Relaxed structures: P-3m1 La2O3(0001) on I41/a SrWO4(112)

4 cells of La2O3(0001) on 1 of SrWO4(112), with [1-100] along [11-1]; the film is strained by +3.7% and −2.6% in the plane and −0.4% along its normal. The learned potential PET-MAD placed the film on the substrate, for up to three pairs of terminations. DFT then relaxed up to 6 Å on each side of the interface, with the rest of the substrate held and the rest of the film rigid, and the same atoms of each slab alone.

The interface (24 La, 84 O, 12 Sr and 12 W atoms), relaxed in r2SCAN+rVV10:
132
Lattice="7.0481 0 0 0 7.6455 0 0 0 50.4" pbc="T T F"
O 0.412 5.952 6.752
O 4.269 6.237 7.628
O 2.086 0.454 7.84
O 4.717 1.527 8.064
W 3.707 0.066 8.424
W 0.207 5.671 8.432
Sr 0.127 1.768 8.547
Sr 3.834 3.918 8.505
O 6.275 4.153 8.577
O 1.817 5.256 9.127
O 6.576 7.141 9.254
O 2.302 2.357 9.904
O 3.682 7.384 10.2
O 6.411 2.35 10.844
O 4.212 4.211 10.97
O 6.829 5.242 11.419
W 2.287 1.934 11.64
Sr 2.279 5.761 11.629
W 5.805 3.809 11.671
Sr 5.789 7.618 11.652
O 1.265 0.487 11.862
O 3.897 1.601 12.336
O 1.638 3.361 12.495
O 4.396 6.084 13.122
O 5.758 3.473 13.418
O 1.468 6.196 14.046
O 6.26 0.35 14.195
O 1.848 1.449 14.634
W 0.828 0 14.876
Sr 4.352 1.911 14.876
Sr 0.828 3.823 14.876
W 4.352 5.734 14.876
O 3.332 4.285 15.118
O 5.968 5.384 15.557
O 3.711 7.183 15.706
O 6.47 2.261 16.334
O 0.783 7.295 16.63
O 3.542 2.373 17.257
O 1.285 4.173 17.406
O 3.922 5.272 17.846
Sr 2.901 0 18.088
W 6.425 1.911 18.088
W 2.901 3.823 18.088
Sr 6.425 5.734 18.088
O 5.405 0.462 18.33
O 0.994 1.561 18.769
O 5.785 3.361 18.918
O 1.495 6.084 19.546
O 2.857 3.473 19.841
O 5.634 6.197 20.48
O 3.395 0.386 20.655
O 6.008 1.453 21.092
Sr 1.499 1.946 21.345
Sr 4.942 3.782 21.291
W 1.434 5.762 21.294
W 5.004 7.641 21.326
O 0.423 4.305 21.566
O 3.062 5.402 21.921
O 0.841 7.254 22.078
O 3.519 2.234 23.045
O 4.977 7.28 23.072
O 5.459 4.42 23.647
O 0.599 2.436 23.654
O 1.016 5.451 24.102
W 0 3.99 24.314
Sr 0.055 0.15 24.443
Sr 3.469 5.734 24.428
W 3.526 1.959 24.828
O 2.551 0.423 24.982
O 5.309 1.763 25.101
O 2.669 3.511 25.27
O 6.744 3.952 26.06
O 3.793 5.739 26.885
O 3.594 1.863 26.972
O 0.062 7.541 26.963
La 5.864 1.854 27.675
La 2.445 7.576 27.728
La 2.451 3.822 27.808
La 5.882 5.656 27.923
O 0.084 3.663 28.505
O 4.381 3.794 29.122
O 4.892 7.64 29.104
O 1.754 5.87 29.311
O 1.779 1.567 29.394
La 3.857 1.809 30.813
La 0.439 3.701 30.819
La 0.478 7.571 30.835
La 3.837 5.642 30.853
O 6.199 5.635 31.305
O 6.207 1.819 31.404
O 2.667 3.732 31.547
O 2.693 7.547 31.597
O 3.937 1.814 33.295
O 0.413 3.726 33.295
O 3.937 5.637 33.295
O 0.413 7.549 33.295
La 6.215 1.814 33.944
La 2.691 3.725 33.944
La 6.215 5.637 33.944
La 2.691 7.548 33.944
O 1.569 1.814 35.429
O 5.093 3.725 35.429
O 1.569 5.636 35.429
O 5.093 7.548 35.429
La 3.964 1.814 36.916
La 0.44 3.725 36.916
La 3.964 5.637 36.916
La 0.44 7.548 36.916
O 6.245 1.814 37.566
O 2.721 3.725 37.566
O 6.245 5.637 37.566
O 2.721 7.548 37.566
O 3.979 1.815 39.329
O 0.455 3.727 39.329
O 3.979 5.638 39.329
O 0.455 7.55 39.329
La 6.265 1.814 39.996
La 2.741 3.725 39.996
La 6.265 5.636 39.996
La 2.741 7.548 39.996
O 1.641 1.818 41.477
O 5.165 3.729 41.477
O 1.641 5.641 41.477
O 5.165 7.552 41.477
La 4.213 1.82 43.027
La 0.689 3.731 43.027
La 4.213 5.643 43.027
La 0.689 7.554 43.027
O 6.478 1.817 43.631
O 2.954 3.728 43.631
O 6.478 5.639 43.631
O 2.954 7.551 43.631

The strained slab of P-3m1 La2O3(0001) alone (24 La and 36 O atoms), relaxed in r2SCAN+rVV10:
60
Lattice="7.0481 0 0 0 7.6455 0 0 0 30.24" pbc="T T F"
O 0.204 3.712 6.891
O 0.204 7.535 6.891
O 3.686 1.8 7.225
O 3.687 5.623 7.226
La 6.073 1.8 7.618
La 2.399 3.711 7.649
La 6.072 5.623 7.619
La 2.399 7.534 7.65
O 1.239 1.8 9.048
O 1.239 5.623 9.048
O 5.208 3.712 9.233
O 5.209 7.534 9.233
La 3.996 1.8 10.622
La 0.361 3.712 10.643
La 3.996 5.622 10.622
La 0.361 7.534 10.643
O 2.719 3.711 11.197
O 2.719 7.534 11.196
O 6.208 1.799 11.356
O 6.208 5.622 11.355
O 3.965 1.799 13.075
O 0.441 3.71 13.075
O 3.965 5.621 13.075
O 0.441 7.533 13.075
La 6.243 1.798 13.724
La 2.719 3.709 13.724
La 6.243 5.621 13.724
La 2.719 7.532 13.724
O 1.597 1.798 15.21
O 5.121 3.709 15.21
O 1.597 5.621 15.21
O 5.121 7.532 15.21
La 3.992 1.798 16.696
La 0.468 3.709 16.696
La 3.992 5.621 16.696
La 0.468 7.532 16.696
O 6.273 1.798 17.346
O 2.749 3.709 17.346
O 6.273 5.621 17.346
O 2.749 7.532 17.346
O 4.007 1.8 19.11
O 0.483 3.711 19.11
O 4.007 5.622 19.11
O 0.483 7.534 19.11
La 6.293 1.798 19.777
La 2.769 3.709 19.777
La 6.293 5.62 19.777
La 2.769 7.532 19.777
O 1.669 1.802 21.257
O 5.193 3.713 21.257
O 1.669 5.625 21.257
O 5.193 7.536 21.257
La 4.241 1.804 22.807
La 0.717 3.715 22.807
La 4.241 5.627 22.807
La 0.717 7.538 22.807
O 6.506 1.801 23.412
O 2.982 3.712 23.412
O 6.506 5.624 23.412
O 2.982 7.535 23.412
